Relaxed surfaces of FeSn2 (I4/mcm)

Miller indices refer to the conventional cell with roughly a = 6.5 Å, c = 5.3 Å. A slab's termination, or an adsorbate's site, needn't be the most stable one. Unless it was free, the lattice is the bulk crystal's, which may come from another functional.

A (101) slab with CO added as an adsorbate (CFe12OSn24, net moment 2.2 μB), relaxed in RPBE with the first 18 atoms held:
38
Lattice="6.6472 0 0 0 8.5526 0 0 0 25.4754" pbc="T T F"
Sn 5.335 3.206 5.901
Sn 2.011 7.482 5.901
Sn 2.123 2.59 6.398
Sn 5.446 6.867 6.398
Fe 0.055 0.911 6.501
Fe 3.379 5.187 6.501
Sn 4.329 0.831 7.865
Sn 1.006 5.108 7.865
Fe 0.016 2.535 8.418
Fe 3.34 6.812 8.418
Sn 4.436 4.209 8.755
Sn 1.112 8.485 8.755
Sn 2.265 2.566 10.042
Sn 5.588 6.842 10.042
Fe 0.002 4.251 10.472
Fe 3.325 8.527 10.472
Sn 5.559 1.63 10.781
Sn 2.236 5.906 10.781
Sn 4.411 4.265 12.197
Sn 1.088 8.519 12.184
Fe 3.316 1.654 12.518
Fe 0.003 5.913 12.512
Sn 1.057 3.325 12.929
Sn 4.374 7.586 12.947
Sn 5.549 1.673 14.186
Sn 2.225 5.911 14.292
Fe 3.31 3.294 14.518
Fe 6.633 7.624 14.531
Sn 2.295 0.773 15.094
Sn 5.603 5.044 15.111
Fe 6.571 0.684 16.467
Sn 1.225 3.358 16.503
Sn 4.491 7.565 16.483
Fe 3.303 5.053 16.671
Sn 4.584 2.677 17.003
Sn 1.323 6.978 17.09
C 3.598 5.163 18.41
O 3.771 5.242 19.567
